Relaxed crystal structures

AgHgVO4 (C2), relaxed in r2SCAN:
{"group": "C2", "cell": {"a": 10.329, "b": 5.439, "c": 7.159, "beta": 98.53}, "sites": [["Ag", "4c", 0.1328, 0, 0.2171], ["Hg", "2a", 0, 0.5244, 0], ["Hg", "2b", 0, 0.4858, 0.5], ["V", "4c", 0.187, 0.9892, 0.7283], ["O", "4c", 0.1354, 0.136, 0.5237], ["O", "4c", 0.117, 0.1155, 0.9027], ["O", "4c", 0.1381, 0.5419, 0.2326], ["O", "4c", 0.1434, 0.6825, 0.7147]]}

K4CdV5O15Cl (P4), relaxed in r2SCAN:
{"group": "P4", "cell": {"a": 9.084, "c": 5.343}, "sites": [["K", "4d", 0.165, 0.326, 0], ["Cd", "1a", 0, 0, 0.4148], ["V", "1b", 0.5, 0.5, 0.4506], ["V", "4d", 0.1441, 0.6159, 0.4771], ["O", "1b", 0.5, 0.5, 0.7474], ["O", "2c", 0, 0.5, 0.3559], ["O", "4d", 0.1239, 0.7881, 0.3732], ["O", "4d", 0.1434, 0.6124, 0.7832], ["O", "4d", 0.3074, 0.5431, 0.3556], ["Cl", "1a", 0, 0, 0.8993]]}
